Relaxed structures: Fm-3m Li2O(111) on Pnma Ca3AsN(110)

8 cells of Li2O(111) on 1 of Ca3AsN(110), with [10-1] along [001]; the film is strained by +3.9% and +3.8% in the plane and −1.6% along its normal. The learned potential PET-MAD placed the film on the substrate, for up to three pairs of terminations. DFT then relaxed up to 6 Å on each side of the interface, with the rest of the substrate held and the rest of the film rigid, and the same atoms of each slab alone.

The interface (18 As, 54 Ca, 112 Li, 18 N and 56 O atoms), relaxed in r2SCAN+rVV10:
258
Lattice="6.6993 0 0 0 11.616 0 0 0 56" pbc="T T F"
Ca 2.893 4.901 6.524
As 3.323 2.11 6.995
Ca 6.506 2.101 7.076
Ca 4.428 11.029 7.158
N 6.348 0.128 8.093
N 3.537 5.907 8.253
Ca 5.571 6.505 8.922
Ca 1.729 1.141 9.427
Ca 0.223 9.886 9.439
Ca 3.531 3.939 9.517
As 0.072 3.805 9.659
Ca 2.235 7.081 9.663
As 3.271 9.95 9.657
Ca 5.044 0.949 9.808
N 0.052 7.795 10.621
N 3.346 2.026 10.954
Ca 4.846 8.756 11.874
Ca 6.551 5.821 12.044
As 0.003 11.6 12.213
Ca 3.079 0.074 12.262
Ca 5.183 2.758 12.256
Ca 1.874 3.228 12.262
As 3.343 5.928 12.266
Ca 1.475 8.758 12.457
N 0 3.938 13.564
N 3.35 9.746 13.564
Ca 5.224 10.733 14.67
As 3.356 1.948 14.861
Ca 4.825 4.647 14.865
Ca 3.583 7.788 14.907
Ca 0.234 2.014 14.955
Ca 1.475 5.155 14.996
As 0.006 7.854 15.001
Ca 1.874 10.685 15.192
N 0 0.056 16.298
N 3.35 5.864 16.298
Ca 4.825 1.043 17.405
As 6.693 3.874 17.595
Ca 5.224 6.574 17.6
Ca 6.466 9.715 17.642
Ca 3.116 3.94 17.689
Ca 1.874 7.081 17.731
As 3.343 9.781 17.736
Ca 1.475 0.996 17.926
N 3.35 1.983 19.033
N 0 7.791 19.033
Ca 5.224 2.97 20.139
As 3.356 5.801 20.33
Ca 4.825 8.501 20.335
Ca 3.583 0.025 20.376
Ca 0.234 5.867 20.424
As 0.006 0.092 20.47
Ca 1.475 9.008 20.465
Ca 1.874 2.922 20.661
N 0 3.909 21.767
N 3.35 9.717 21.767
Ca 4.825 4.897 22.874
Ca 6.466 1.952 23.111
As 6.693 7.727 23.064
Ca 5.224 10.427 23.069
As 3.343 2.018 23.205
Ca 3.116 7.794 23.158
Ca 1.874 10.934 23.2
Ca 1.475 4.849 23.395
N 0 0.028 24.502
N 3.35 5.836 24.502
Ca 5.224 6.823 25.608
Ca 3.603 3.819 25.747
Ca 0.221 9.703 25.821
As 3.332 9.657 25.753
Ca 4.902 0.741 25.9
Ca 1.556 1.125 25.919
As 0.002 3.992 25.933
Ca 1.886 6.769 26.161
N 3.361 1.974 27.168
N 6.687 7.781 27.307
Ca 4.821 8.917 28.272
As 6.679 0.063 28.402
Ca 1.724 3.084 28.418
Ca 5.024 2.882 28.615
Ca 6.429 5.781 28.561
As 3.336 5.934 28.692
Ca 1.484 8.98 28.737
Ca 3.264 0.103 28.857
N 3.334 9.509 29.902
N 0.087 3.911 30.024
Li 3.485 7.74 30.617
As 3.353 2.122 30.871
Ca 0.231 1.786 31.047
Ca 1.932 4.696 31.12
Li 5.493 4.395 31.483
Ca 3.561 10.19 32.066
Li 5.337 7.018 32.831
Li 0.251 9.899 32.789
Li 2.147 1.176 32.98
Li 5 1.165 32.954
Li 3.644 3.734 33.037
Li 1.843 7.088 32.995
O 3.587 7.949 33.249
O 5.174 5.009 33.322
O 0.218 1.97 33.365
O 2.002 5.079 33.362
O 0.229 7.999 33.356
O 1.886 10.871 33.494
O 5.281 10.866 33.462
O 3.61 2.051 33.833
Li 0.218 5.6 33.907
Li 3.612 5.955 33.937
Li 5.217 8.975 34.036
Li 0.226 0.188 34.055
Li 1.745 3.112 34.066
Li 5.434 3.078 34.097
Li 1.952 9.024 34.083
Li 3.586 0.183 34.32
Li 0.221 7.839 35.264
Li 3.591 7.9 35.345
Li 0.24 2.063 35.443
Li 5.227 5.037 35.372
Li 1.944 5.059 35.373
Li 1.863 10.837 35.45
Li 5.303 10.814 35.429
Li 3.586 2.191 35.571
O 0.231 5.963 35.968
O 3.589 6.002 35.996
O 1.916 8.872 36.009
O 5.251 8.87 36.003
O 3.581 0.128 36.141
O 0.232 0.17 36.057
O 1.869 3.117 36.057
O 5.303 3.117 36.068
Li 1.908 1.133 36.709
Li 5.261 1.126 36.704
Li 0.236 4.058 36.678
Li 3.584 4.098 36.696
Li 1.898 6.971 36.663
Li 5.267 6.962 36.663
Li 0.233 9.794 36.672
Li 3.584 9.844 36.687
Li 0.234 0.174 37.984
Li 3.584 0.174 37.984
Li 1.909 3.078 37.984
Li 5.259 3.078 37.984
Li 0.234 5.982 37.984
Li 3.584 5.982 37.984
Li 1.909 8.886 37.984
Li 5.259 8.886 37.984
O 1.909 1.142 38.632
O 5.259 1.142 38.632
O 0.234 4.046 38.632
O 3.584 4.046 38.632
O 1.909 6.95 38.632
O 5.259 6.95 38.632
O 0.234 9.854 38.632
O 3.584 9.854 38.632
Li 0.234 2.11 39.28
Li 3.584 2.11 39.28
Li 1.909 5.014 39.28
Li 5.259 5.014 39.28
Li 0.234 7.918 39.28
Li 3.584 7.918 39.28
Li 1.909 10.822 39.28
Li 5.259 10.822 39.28
Li 1.909 1.142 40.577
Li 5.259 1.142 40.577
Li 0.234 4.046 40.577
Li 3.584 4.046 40.577
Li 1.909 6.95 40.577
Li 5.259 6.95 40.577
Li 0.234 9.854 40.577
Li 3.584 9.854 40.577
O 0.234 2.11 41.225
O 3.584 2.11 41.225
O 1.909 5.014 41.225
O 5.259 5.014 41.225
O 0.234 7.918 41.225
O 3.584 7.918 41.225
O 1.909 10.822 41.225
O 5.259 10.822 41.225
Li 0.234 0.174 41.874
Li 3.584 0.174 41.874
Li 1.909 3.078 41.874
Li 5.259 3.078 41.874
Li 0.234 5.982 41.874
Li 3.584 5.982 41.874
Li 1.909 8.886 41.874
Li 5.259 8.886 41.874
Li 0.234 2.11 43.171
Li 3.584 2.11 43.171
Li 1.909 5.014 43.171
Li 5.259 5.014 43.171
Li 0.234 7.918 43.171
Li 3.584 7.918 43.171
Li 1.909 10.822 43.171
Li 5.259 10.822 43.171
O 0.234 0.174 43.819
O 3.584 0.174 43.819
O 1.909 3.078 43.819
O 5.259 3.078 43.819
O 0.234 5.982 43.819
O 3.584 5.982 43.819
O 1.909 8.886 43.819
O 5.259 8.886 43.819
Li 1.909 1.142 44.467
Li 5.259 1.142 44.467
Li 0.234 4.046 44.467
Li 3.584 4.046 44.467
Li 1.909 6.95 44.467
Li 5.259 6.95 44.467
Li 0.234 9.854 44.467
Li 3.584 9.854 44.467
Li 0.235 0.173 45.753
Li 3.585 0.173 45.753
Li 1.91 3.077 45.753
Li 5.26 3.077 45.753
Li 0.235 5.981 45.753
Li 3.585 5.981 45.753
Li 1.91 8.885 45.753
Li 5.26 8.885 45.753
O 1.914 1.143 46.392
O 5.264 1.143 46.392
O 0.239 4.046 46.392
O 3.589 4.046 46.392
O 1.914 6.95 46.392
O 5.264 6.95 46.392
O 0.239 9.854 46.392
O 3.589 9.854 46.392
Li 0.233 2.107 47.032
Li 3.582 2.107 47.032
Li 1.907 5.011 47.032
Li 5.257 5.011 47.032
Li 0.233 7.915 47.032
Li 3.582 7.915 47.032
Li 1.907 10.819 47.032
Li 5.257 10.819 47.032
Li 1.911 1.143 48.323
Li 5.261 1.143 48.323
Li 0.237 4.047 48.323
Li 3.586 4.047 48.323
Li 1.911 6.951 48.323
Li 5.261 6.951 48.323
Li 0.237 9.855 48.323
Li 3.586 9.855 48.323
O 0.235 2.108 48.969
O 3.585 2.108 48.969
O 1.91 5.012 48.969
O 5.259 5.012 48.969
O 0.235 7.916 48.969
O 3.585 7.916 48.969
O 1.91 10.82 48.969
O 5.259 10.82 48.969
Li 0.232 0.17 49.568
Li 3.581 0.17 49.568
Li 1.907 3.074 49.568
Li 5.256 3.074 49.568
Li 0.232 5.978 49.568
Li 3.581 5.978 49.568
Li 1.907 8.882 49.568
Li 5.256 8.882 49.568

The strained slab of Fm-3m Li2O(111) alone (112 Li and 56 O atoms), relaxed in r2SCAN+rVV10:
168
Lattice="6.6993 0 0 0 11.616 0 0 0 30.24" pbc="T T F"
Li 1.904 1.179 6.757
Li 5.254 1.179 6.757
Li 0.229 4.083 6.757
Li 3.579 4.083 6.757
Li 1.904 6.987 6.757
Li 5.254 6.987 6.757
Li 0.229 9.891 6.757
Li 3.579 9.891 6.757
O 0.229 2.146 7.351
O 3.579 2.146 7.351
O 1.904 5.05 7.351
O 5.253 5.05 7.351
O 0.229 7.954 7.351
O 3.579 7.954 7.351
O 1.904 10.858 7.351
O 5.253 10.858 7.351
Li 0.229 0.21 8.003
Li 3.578 0.21 8.003
Li 1.903 3.114 8.003
Li 5.253 3.114 8.003
Li 0.229 6.018 8.003
Li 3.578 6.018 8.003
Li 1.903 8.922 8.003
Li 5.253 8.922 8.003
Li 0.228 2.146 9.3
Li 3.578 2.146 9.3
Li 1.903 5.05 9.3
Li 5.253 5.05 9.3
Li 0.228 7.954 9.3
Li 3.578 7.954 9.3
Li 1.903 10.858 9.3
Li 5.253 10.858 9.3
O 0.228 0.21 9.943
O 3.578 0.21 9.943
O 1.903 3.114 9.943
O 5.253 3.114 9.943
O 0.228 6.018 9.943
O 3.578 6.018 9.943
O 1.903 8.922 9.943
O 5.253 8.922 9.943
Li 1.903 1.177 10.587
Li 5.253 1.177 10.587
Li 0.228 4.081 10.587
Li 3.578 4.081 10.587
Li 1.903 6.985 10.587
Li 5.253 6.985 10.587
Li 0.228 9.889 10.587
Li 3.578 9.889 10.587
Li 0.228 0.209 11.879
Li 3.577 0.209 11.879
Li 1.903 3.113 11.879
Li 5.252 3.113 11.879
Li 0.228 6.017 11.879
Li 3.577 6.017 11.879
Li 1.903 8.921 11.879
Li 5.252 8.921 11.879
O 1.903 1.177 12.527
O 5.252 1.177 12.527
O 0.228 4.081 12.527
O 3.577 4.081 12.527
O 1.903 6.985 12.527
O 5.252 6.985 12.527
O 0.228 9.889 12.527
O 3.577 9.889 12.527
Li 0.228 2.145 13.175
Li 3.577 2.145 13.175
Li 1.903 5.049 13.175
Li 5.252 5.049 13.175
Li 0.228 7.953 13.175
Li 3.577 7.953 13.175
Li 1.903 10.857 13.175
Li 5.252 10.857 13.175
Li 1.903 1.177 14.472
Li 5.252 1.177 14.472
Li 0.228 4.081 14.472
Li 3.577 4.081 14.472
Li 1.903 6.985 14.472
Li 5.252 6.985 14.472
Li 0.228 9.889 14.472
Li 3.577 9.889 14.472
O 0.228 2.145 15.12
O 3.577 2.145 15.12
O 1.903 5.049 15.12
O 5.252 5.049 15.12
O 0.228 7.953 15.12
O 3.577 7.953 15.12
O 1.903 10.857 15.12
O 5.252 10.857 15.12
Li 0.228 0.209 15.769
Li 3.577 0.209 15.769
Li 1.903 3.113 15.769
Li 5.252 3.113 15.769
Li 0.228 6.017 15.769
Li 3.577 6.017 15.769
Li 1.903 8.921 15.769
Li 5.252 8.921 15.769
Li 0.228 2.145 17.065
Li 3.577 2.145 17.065
Li 1.903 5.049 17.065
Li 5.252 5.049 17.065
Li 0.228 7.953 17.065
Li 3.577 7.953 17.065
Li 1.903 10.857 17.065
Li 5.252 10.857 17.065
O 0.228 0.209 17.714
O 3.577 0.209 17.714
O 1.903 3.113 17.714
O 5.252 3.113 17.714
O 0.228 6.017 17.714
O 3.577 6.017 17.714
O 1.903 8.921 17.714
O 5.252 8.921 17.714
Li 1.903 1.177 18.362
Li 5.252 1.177 18.362
Li 0.228 4.081 18.362
Li 3.577 4.081 18.362
Li 1.903 6.985 18.362
Li 5.252 6.985 18.362
Li 0.228 9.889 18.362
Li 3.577 9.889 18.362
Li 0.229 0.208 19.648
Li 3.578 0.208 19.648
Li 1.904 3.112 19.648
Li 5.253 3.112 19.648
Li 0.229 6.016 19.648
Li 3.578 6.016 19.648
Li 1.904 8.92 19.648
Li 5.253 8.92 19.648
O 1.908 1.178 20.287
O 5.258 1.178 20.287
O 0.233 4.082 20.287
O 3.583 4.082 20.287
O 1.908 6.986 20.287
O 5.258 6.986 20.287
O 0.233 9.889 20.287
O 3.583 9.889 20.287
Li 0.226 2.142 20.927
Li 3.576 2.142 20.927
Li 1.901 5.046 20.927
Li 5.251 5.046 20.927
Li 0.226 7.95 20.927
Li 3.576 7.95 20.927
Li 1.901 10.854 20.927
Li 5.251 10.854 20.927
Li 1.905 1.178 22.218
Li 5.255 1.178 22.218
Li 0.23 4.082 22.218
Li 3.58 4.082 22.218
Li 1.905 6.986 22.218
Li 5.255 6.986 22.218
Li 0.23 9.89 22.218
Li 3.58 9.89 22.218
O 0.228 2.143 22.864
O 3.578 2.143 22.864
O 1.903 5.047 22.864
O 5.253 5.047 22.864
O 0.228 7.951 22.864
O 3.578 7.951 22.864
O 1.903 10.855 22.864
O 5.253 10.855 22.864
Li 0.225 0.205 23.463
Li 3.575 0.205 23.463
Li 1.9 3.109 23.463
Li 5.25 3.109 23.463
Li 0.225 6.013 23.463
Li 3.575 6.013 23.463
Li 1.9 8.917 23.463
Li 5.25 8.917 23.463

The interface (18 As, 54 Ca, 112 Li, 18 N and 56 O atoms), relaxed in r2SCAN+rVV10:
258
Lattice="6.6993 0 0 0 11.616 0 0 0 56" pbc="T T F"
Ca 2.179 4.772 6.745
As 3.215 2.034 6.829
Ca 6.288 2.009 6.785
Ca 1.976 11.051 6.954
N 0.11 0.193 7.97
N 3.345 5.866 8.103
Ca 5.165 6.952 8.719
Ca 4.697 0.66 9.153
As 0.128 4.133 9.24
Ca 3.795 3.954 9.297
Ca 1.471 1.48 9.412
As 3.205 9.725 9.407
Ca 1.928 6.864 9.531
Ca 0.169 9.959 9.487
N 6.632 7.852 10.528
N 3.402 2.002 10.692
Ca 4.771 8.713 11.732
Ca 6.439 5.832 11.849
As 0.012 0.045 12.009
Ca 3.112 0.061 12.013
Ca 5.226 2.654 11.979
Ca 1.874 3.228 12.055
As 3.343 5.928 12.06
Ca 1.475 8.758 12.25
N 0 3.938 13.357
N 3.35 9.746 13.357
Ca 5.224 10.733 14.463
As 3.356 1.948 14.654
Ca 0.234 2.014 14.748
Ca 4.825 4.647 14.659
Ca 3.583 7.788 14.7
Ca 1.475 5.155 14.79
As 0.006 7.854 14.794
Ca 1.874 10.685 14.985
N 0 0.056 16.091
N 3.35 5.864 16.091
Ca 4.825 1.043 17.198
As 6.693 3.874 17.389
Ca 5.224 6.574 17.393
Ca 6.466 9.715 17.435
Ca 3.116 3.94 17.483
Ca 1.874 7.081 17.524
As 3.343 9.781 17.529
Ca 1.475 0.996 17.72
N 3.35 1.983 18.826
N 0 7.791 18.826
Ca 5.224 2.97 19.933
As 3.356 5.801 20.123
Ca 4.825 8.501 20.128
Ca 3.583 0.025 20.169
Ca 0.234 5.867 20.217
As 0.006 0.092 20.264
Ca 1.475 9.008 20.259
Ca 1.874 2.922 20.454
N 0 3.909 21.561
N 3.35 9.717 21.561
Ca 4.825 4.897 22.667
Ca 6.466 1.952 22.904
As 6.693 7.727 22.858
Ca 5.224 10.427 22.863
As 3.343 2.018 22.998
Ca 3.116 7.794 22.952
Ca 1.874 10.934 22.993
Ca 1.475 4.849 23.189
N 0 0.028 24.295
N 3.35 5.836 24.295
Ca 5.224 6.823 25.402
Ca 4.733 0.685 25.537
Ca 3.571 3.88 25.593
As 3.36 9.614 25.589
Ca 1.417 1.297 25.734
As 0.015 3.961 25.663
Ca 0.231 9.746 25.745
Ca 1.918 6.843 25.876
N 3.318 1.944 26.943
N 0.062 7.76 27.138
Ca 5.253 2.61 28.15
Ca 6.596 5.661 28.169
As 3.519 5.883 28.207
Ca 4.799 8.683 28.169
As 6.646 11.496 28.31
Ca 2.996 0.025 28.412
Ca 2.034 3.33 28.499
Ca 1.613 8.691 28.716
N 6.653 3.866 29.737
N 3.419 9.658 29.798
As 3.615 1.953 30.536
Ca 4.777 4.683 30.727
Ca 0.283 1.915 30.788
Ca 4.958 10.889 30.786
Li 2.942 9.247 31.756
Li 0.284 4.141 32.449
Li 2.335 0.803 32.454
Li 3.004 3.502 32.514
Li 1.813 6.812 32.529
Li 5.198 7.035 32.644
Li 4.941 1.256 32.793
Li 0.242 9.723 32.777
O 5.218 5.032 33.024
O 0.048 2.111 33.094
O 0.189 7.846 33.149
O 3.451 7.79 33.144
O 5.284 10.839 33.102
O 1.822 4.902 33.215
O 1.823 10.698 33.222
O 3.387 1.959 33.544
Li 0.228 0.203 33.719
Li 3.487 5.796 33.721
Li 4.889 9.001 33.731
Li 5.074 3.162 33.827
Li 0.171 5.934 33.831
Li 1.939 8.802 33.867
Li 1.709 2.801 33.994
Li 3.496 11.521 33.953
Li 1.815 4.907 35.129
Li 3.501 7.752 35.121
Li 0.087 7.902 35.064
Li 5.267 10.775 35.146
Li 0.011 2.054 35.172
Li 5.174 5 35.159
Li 1.764 10.731 35.165
Li 3.489 1.998 35.309
O 5.147 8.832 35.744
O 3.513 0.04 35.849
O 0.13 0.124 35.781
O 5.154 3.048 35.806
O 0.115 5.923 35.778
O 3.5 5.89 35.77
O 1.797 8.803 35.796
O 1.74 2.994 35.858
Li 1.76 1.068 36.442
Li 3.482 3.994 36.437
Li 1.771 6.885 36.412
Li 5.173 6.891 36.439
Li 3.492 9.771 36.423
Li 5.152 1.027 36.471
Li 0.126 3.978 36.455
Li 0.135 9.749 36.451
Li 0.124 0.097 37.74
Li 3.474 0.097 37.74
Li 1.799 3.001 37.74
Li 5.149 3.001 37.74
Li 0.124 5.905 37.74
Li 3.474 5.905 37.74
Li 1.799 8.809 37.74
Li 5.149 8.809 37.74
O 1.799 1.065 38.389
O 5.149 1.065 38.389
O 0.124 3.969 38.389
O 3.474 3.969 38.389
O 1.799 6.873 38.389
O 5.149 6.873 38.389
O 0.124 9.777 38.389
O 3.474 9.777 38.389
Li 0.124 2.033 39.037
Li 3.474 2.033 39.037
Li 1.799 4.937 39.037
Li 5.149 4.937 39.037
Li 0.124 7.841 39.037
Li 3.474 7.841 39.037
Li 1.799 10.745 39.037
Li 5.149 10.745 39.037
Li 1.799 1.065 40.334
Li 5.149 1.065 40.334
Li 0.124 3.969 40.334
Li 3.474 3.969 40.334
Li 1.799 6.873 40.334
Li 5.149 6.873 40.334
Li 0.124 9.777 40.334
Li 3.474 9.777 40.334
O 0.124 2.033 40.982
O 3.474 2.033 40.982
O 1.799 4.937 40.982
O 5.149 4.937 40.982
O 0.124 7.841 40.982
O 3.474 7.841 40.982
O 1.799 10.745 40.982
O 5.149 10.745 40.982
Li 0.124 0.097 41.631
Li 3.474 0.097 41.631
Li 1.799 3.001 41.631
Li 5.149 3.001 41.631
Li 0.124 5.905 41.631
Li 3.474 5.905 41.631
Li 1.799 8.809 41.631
Li 5.149 8.809 41.631
Li 0.124 2.033 42.927
Li 3.474 2.033 42.927
Li 1.799 4.937 42.927
Li 5.149 4.937 42.927
Li 0.124 7.841 42.927
Li 3.474 7.841 42.927
Li 1.799 10.745 42.927
Li 5.149 10.745 42.927
O 0.124 0.097 43.576
O 3.474 0.097 43.576
O 1.799 3.001 43.576
O 5.149 3.001 43.576
O 0.124 5.905 43.576
O 3.474 5.905 43.576
O 1.799 8.809 43.576
O 5.149 8.809 43.576
Li 1.799 1.065 44.224
Li 5.149 1.065 44.224
Li 0.124 3.969 44.224
Li 3.474 3.969 44.224
Li 1.799 6.873 44.224
Li 5.149 6.873 44.224
Li 0.124 9.777 44.224
Li 3.474 9.777 44.224
Li 0.125 0.096 45.51
Li 3.475 0.096 45.51
Li 1.8 3 45.51
Li 5.15 3 45.51
Li 0.125 5.904 45.51
Li 3.475 5.904 45.51
Li 1.8 8.808 45.51
Li 5.15 8.808 45.51
O 1.805 1.065 46.149
O 5.154 1.065 46.149
O 0.13 3.969 46.149
O 3.479 3.969 46.149
O 1.805 6.873 46.149
O 5.154 6.873 46.149
O 0.13 9.777 46.149
O 3.479 9.777 46.149
Li 0.123 2.03 46.789
Li 3.473 2.03 46.789
Li 1.798 4.934 46.789
Li 5.147 4.934 46.789
Li 0.123 7.838 46.789
Li 3.473 7.838 46.789
Li 1.798 10.742 46.789
Li 5.147 10.742 46.789
Li 1.802 1.066 48.08
Li 5.151 1.066 48.08
Li 0.127 3.97 48.08
Li 3.476 3.97 48.08
Li 1.802 6.874 48.08
Li 5.151 6.874 48.08
Li 0.127 9.778 48.08
Li 3.476 9.778 48.08
O 0.125 2.031 48.725
O 3.475 2.031 48.725
O 1.8 4.935 48.725
O 5.15 4.935 48.725
O 0.125 7.839 48.725
O 3.475 7.839 48.725
O 1.8 10.743 48.725
O 5.15 10.743 48.725
Li 0.122 0.093 49.325
Li 3.472 0.093 49.325
Li 1.797 2.997 49.325
Li 5.147 2.997 49.325
Li 0.122 5.901 49.325
Li 3.472 5.901 49.325
Li 1.797 8.805 49.325
Li 5.147 8.805 49.325
